Relaxed surfaces of IrMgO4 (Cmmm)

Miller indices refer to the conventional cell with roughly a = 6.6 Å, b = 6.5 Å, c = 3.1 Å. A slab's termination, or an adsorbate's site, needn't be the most stable one. Unless it was free, the lattice is the bulk crystal's, which may come from another functional.

A (100) slab (4 Ir, 4 Mg and 16 O atoms, net moment 4.3 μB), relaxed in r2SCAN:
24
Lattice="3.0974 0 0 0 6.3921 0 0 0 26.6016" pbc="T T F"
O 1.549 0 7.076
Ir 0 0 8.256
O 0 1.868 8.281
O 0 4.524 8.281
Mg 1.549 3.196 8.527
O 1.549 0 9.499
O 1.549 3.196 10.505
Mg 1.549 0 11.572
O 0 1.361 11.661
Ir 0 3.196 11.731
O 0 5.031 11.661
O 1.549 3.196 12.949
O 1.549 0 13.653
Ir 0 0 14.871
O 0 1.835 14.941
O 0 4.557 14.941
Mg 1.549 3.196 15.029
O 1.549 0 16.097
O 1.549 3.196 17.103
Mg 1.549 0 18.074
O 0 1.328 18.321
Ir 0 3.196 18.345
O 0 5.064 18.321
O 1.549 3.196 19.526

A (131) slab (6 Ir, 6 Mg and 24 O atoms, net moment 9.7 μB), relaxed in r2SCAN:
36
Lattice="5.5272 0 0 2.1512 6.9234 0 0 0 25.7189" pbc="T T F"
O 6.319 6.183 7.111
O 5.382 3.899 8.143
Ir 5.782 5.616 8.644
O 0.985 1.055 8.74
Mg 4.914 2.093 8.862
O 3.566 0.671 9.129
O 4.173 5.732 9.611
O 7.008 5.329 9.921
Ir 1.931 0.751 10.26
Mg 3.055 4.185 10.53
O 4.591 3.001 10.551
O 1.786 2.647 10.769
O 0.323 0.791 11.398
O 2.994 0.369 11.736
Ir 5.741 2.682 12.004
Mg 6.818 6.19 12.072
O 2.908 5.017 12.278
O 5.603 4.59 12.508
O 4.165 2.739 13.211
O 1.333 2.312 13.441
Mg 2.95 1.138 13.647
Ir 4.027 4.646 13.715
O 4.623 0.036 13.983
O 3.918 6.537 14.321
O 2.455 4.681 14.95
Mg 1.185 3.143 15.189
O 5.177 4.327 15.168
Ir 2.31 6.577 15.459
O 2.76 1.999 15.798
O 5.595 1.596 16.108
O 6.202 6.657 16.59
Mg 4.854 5.235 16.857
O 3.255 6.273 16.979
Ir 3.986 1.712 17.075
O 4.386 3.429 17.575
O 3.449 1.145 18.608

A (111) slab (4 Ir, 4 Mg and 16 O atoms, net moment 4 μB), relaxed in r2SCAN:
24
Lattice="4.5778 0 0 0.1152 5.526 0 0 0 23.622" pbc="T T F"
O 3.616 0.122 7.2
O 3.304 2.792 7.25
Ir 4.338 1.547 8.002
Mg 2.344 4.391 8.074
O 1.221 0.619 8.646
O 0.818 3.259 8.754
O 3.681 1.882 9.778
O 3.263 4.546 9.829
Mg 2.177 0.687 10.532
Ir 4.591 3.462 10.529
O 1.292 2.376 11.274
O 0.857 5.044 11.321
O 3.171 0.779 12.348
O 3.721 3.636 12.301
Mg 2.285 2.468 13.09
Ir 4.565 5.218 13.093
O 0.781 1.273 13.843
O 1.315 4.134 13.793
O 3.76 5.422 14.868
O 3.242 2.536 14.976
Mg 2.234 4.29 15.548
Ir 0.124 1.607 15.62
O 1.159 0.363 16.372
O 0.846 3.032 16.422

A (110) slab (6 Ir, 6 Mg and 24 O atoms, net moment 6 μB), relaxed in r2SCAN with the first 14 atoms held:
36
Lattice="3.0974 0 0 0 9.1556 0 0 0 28.0491" pbc="T T F"
Mg 1.549 2.462 11.736
Mg 1.549 7.039 11.736
O 0 1.511 12.711
O 0 6.089 12.711
O 1.549 3.931 13.17
O 1.549 8.509 13.17
Ir 0 0.23 14.025
Ir 0 4.808 14.025
O 1.549 1.107 14.879
O 1.549 5.685 14.879
O 0 3.527 15.338
O 0 8.105 15.338
Mg 1.549 2.577 16.313
Mg 1.549 7.155 16.313
O 0 1.372 8.226
O 0 6.292 8.161
O 1.549 4.186 8.318
O 1.549 8.287 8.504
Mg 1.549 2.381 8.945
Ir 0 4.978 9.28
Ir 0 9.069 9.378
O 1.549 0.86 10.282
O 0 3.24 10.321
O 1.549 5.575 10.331
O 0 7.89 10.76
O 0 1.726 17.289
O 1.549 4.041 17.718
O 0 6.376 17.728
O 1.549 8.756 17.767
Ir 0 0.548 18.671
Ir 0 4.638 18.769
Mg 1.549 7.235 19.104
O 1.549 1.329 19.545
O 1.549 5.43 19.731
O 0 8.244 19.823
O 0 3.324 19.888

A (110) slab (10 Ir, 10 Mg and 40 O atoms, net moment 10 μB), relaxed in r2SCAN with the first 14 atoms held:
60
Lattice="3.0974 0 0 0 9.1556 0 0 0 37.2018" pbc="T T F"
Mg 1.549 2.577 16.313
Mg 1.549 7.155 16.313
O 0 1.627 17.287
O 0 6.204 17.287
O 1.549 4.047 17.746
O 1.549 8.624 17.746
Ir 0 0.346 18.601
Ir 0 4.923 18.601
O 1.549 1.222 19.456
O 1.549 5.8 19.456
O 0 3.642 19.915
O 0 8.22 19.915
Mg 1.549 2.692 20.889
Mg 1.549 7.27 20.889
O 0 1.331 8.236
O 0 6.281 8.2
O 1.549 4.189 8.354
O 1.549 8.256 8.545
Mg 1.549 2.356 8.911
Ir 0 4.976 9.328
Ir 0 9.039 9.417
O 1.549 0.853 10.29
O 0 3.23 10.316
O 1.549 5.572 10.385
O 0 7.882 10.811
Mg 1.549 2.462 11.699
Mg 1.549 7.022 11.854
O 0 1.556 12.686
O 0 6.105 12.77
O 1.549 3.931 13.129
O 1.549 8.554 13.168
Ir 0 0.269 14.017
Ir 0 4.777 14.034
O 1.549 1.138 14.869
O 1.549 5.646 14.905
O 0 3.488 15.329
O 0 8.129 15.324
O 0 1.717 21.878
O 0 6.359 21.873
O 1.549 4.201 22.297
O 1.549 8.708 22.333
Ir 0 0.422 23.185
Ir 0 5.07 23.167
O 1.549 1.293 24.034
O 1.549 5.915 24.073
O 0 3.742 24.432
O 0 8.29 24.516
Mg 1.549 2.824 25.348
Mg 1.549 7.385 25.503
O 0 1.965 26.39
O 1.549 4.275 26.817
O 0 6.617 26.886
O 1.549 8.994 26.912
Ir 0 0.808 27.785
Ir 0 4.87 27.874
Mg 1.549 7.491 28.291
O 1.549 1.59 28.657
O 1.549 5.658 28.848
O 0 3.565 29.002
O 0 8.516 28.966

A (010) slab (4 Ir, 4 Mg and 16 O atoms, net moment 4 μB), relaxed in r2SCAN:
24
Lattice="3.0974 0 0 0 6.5549 0 0 0 27.5777" pbc="T T F"
O 0 0 7.06
Ir 0 0 8.792
O 1.549 1.293 8.827
O 1.549 5.262 8.827
Mg 1.549 3.277 9.378
O 0 3.277 10.44
O 0 0 10.645
Mg 1.549 0 12.026
O 1.549 2.05 12.27
Ir 0 3.277 12.346
O 1.549 4.505 12.27
O 0 0 13.412
O 0 3.277 14.165
Ir 0 0 15.232
O 1.549 1.228 15.307
O 1.549 5.327 15.307
Mg 1.549 3.277 15.552
O 0 3.277 16.933
O 0 0 17.138
Mg 1.549 0 18.2
O 1.549 1.985 18.75
Ir 0 3.277 18.786
O 1.549 4.57 18.75
O 0 3.277 20.518

A (130) slab (12 Ir, 12 Mg and 48 O atoms, net moment 12 μB), relaxed in r2SCAN with the first 26 atoms held:
72
Lattice="6.1948 0 0 0 10.3388 0 0 0 26.4779" pbc="T T F"
Mg 1.549 5.246 11.213
Mg 4.646 5.246 11.213
O 1.549 7.198 11.847
O 4.646 7.198 11.847
O 0 1.562 11.944
O 3.097 1.562 11.944
Ir 0 8.363 12.226
Ir 3.097 8.363 12.226
O 0 4.825 12.507
O 3.097 4.825 12.507
O 1.549 9.527 12.604
O 4.646 9.527 12.604
Mg 1.549 1.141 13.239
Mg 4.646 1.141 13.239
O 1.549 3.093 13.874
O 4.646 3.093 13.874
O 0 7.796 13.971
O 3.097 7.796 13.971
Ir 0 4.258 14.252
Ir 3.097 4.258 14.252
O 0 0.72 14.533
O 3.097 0.72 14.533
O 1.549 5.423 14.631
O 4.646 5.423 14.631
Mg 1.549 7.375 15.265
Mg 4.646 7.375 15.265
O 4.646 6.047 7.35
O 1.549 5.84 7.419
O 3.107 8.464 7.894
O 6.185 8.464 7.894
Ir 3.114 6.683 8.356
Ir 6.178 6.683 8.356
O 0.086 2.718 8.506
O 3.012 2.718 8.506
Mg 1.549 4.114 8.581
Mg 1.549 9.242 9.247
Mg 4.646 9.218 9.241
O 1.549 7.274 9.415
O 4.646 7.201 9.462
O 0.08 5.278 9.617
O 3.018 5.278 9.617
O 4.646 0.877 9.706
O 1.549 0.863 9.775
Ir 3.112 2.041 10.167
Ir 6.181 2.041 10.167
O 3.104 9.048 10.528
O 6.188 9.048 10.528
O 4.646 3.202 10.582
O 1.549 3.251 10.563
O 0.007 3.572 15.95
O 3.09 3.572 15.95
O 1.549 9.419 15.896
O 4.646 9.37 15.915
Ir 0.014 0.241 16.311
Ir 3.083 0.241 16.311
O 4.646 1.419 16.703
O 1.549 1.405 16.772
O 3.177 7.343 16.861
O 6.115 7.343 16.861
O 1.549 5.42 17.016
O 4.646 5.347 17.063
Mg 1.549 3.402 17.237
Mg 4.646 3.378 17.231
Mg 4.646 8.506 17.896
O 3.183 9.903 17.972
O 6.109 9.903 17.972
Ir 0.017 5.937 18.122
Ir 3.08 5.937 18.122
O 0.01 4.156 18.584
O 3.087 4.156 18.584
O 1.549 6.574 19.128
O 4.646 6.781 19.058

A (021) slab (5 Ir, 5 Mg and 20 O atoms, net moment 6.5 μB), relaxed in r2SCAN with the first 11 atoms held:
30
Lattice="5.5272 0 0 1.6403 5.2782 0 0 0 25.7708" pbc="T T F"
O 6.331 4.662 11.608
O 5.894 1.791 11.773
Mg 4.676 3.444 11.773
O 3.459 5.097 11.773
O 3.021 2.225 11.938
Ir 0.225 0.165 12.885
O 4.596 3.384 13.833
O 4.158 0.512 13.998
Mg 2.941 2.165 13.998
O 1.723 3.818 13.998
O 1.286 0.947 14.162
O 3.846 2.832 6.873
Ir 3.767 2.774 8.563
O 0.94 0.692 9.291
O 3.577 1.122 9.474
O 2.133 3.083 9.474
O 4.949 3.644 9.603
Mg 6.581 4.846 9.687
Ir 1.93 1.421 10.659
Ir 5.654 4.164 15.119
Mg 1.247 0.918 16.104
O 2.873 2.115 16.106
O 5.554 2.606 16.316
O 4.137 4.531 16.316
O 6.823 5.025 16.309
Ir 3.904 2.875 17.502
Mg 6.402 4.715 18.163
O 4.177 1.285 18.272
O 2.466 3.608 18.272
O 4.976 3.664 18.775
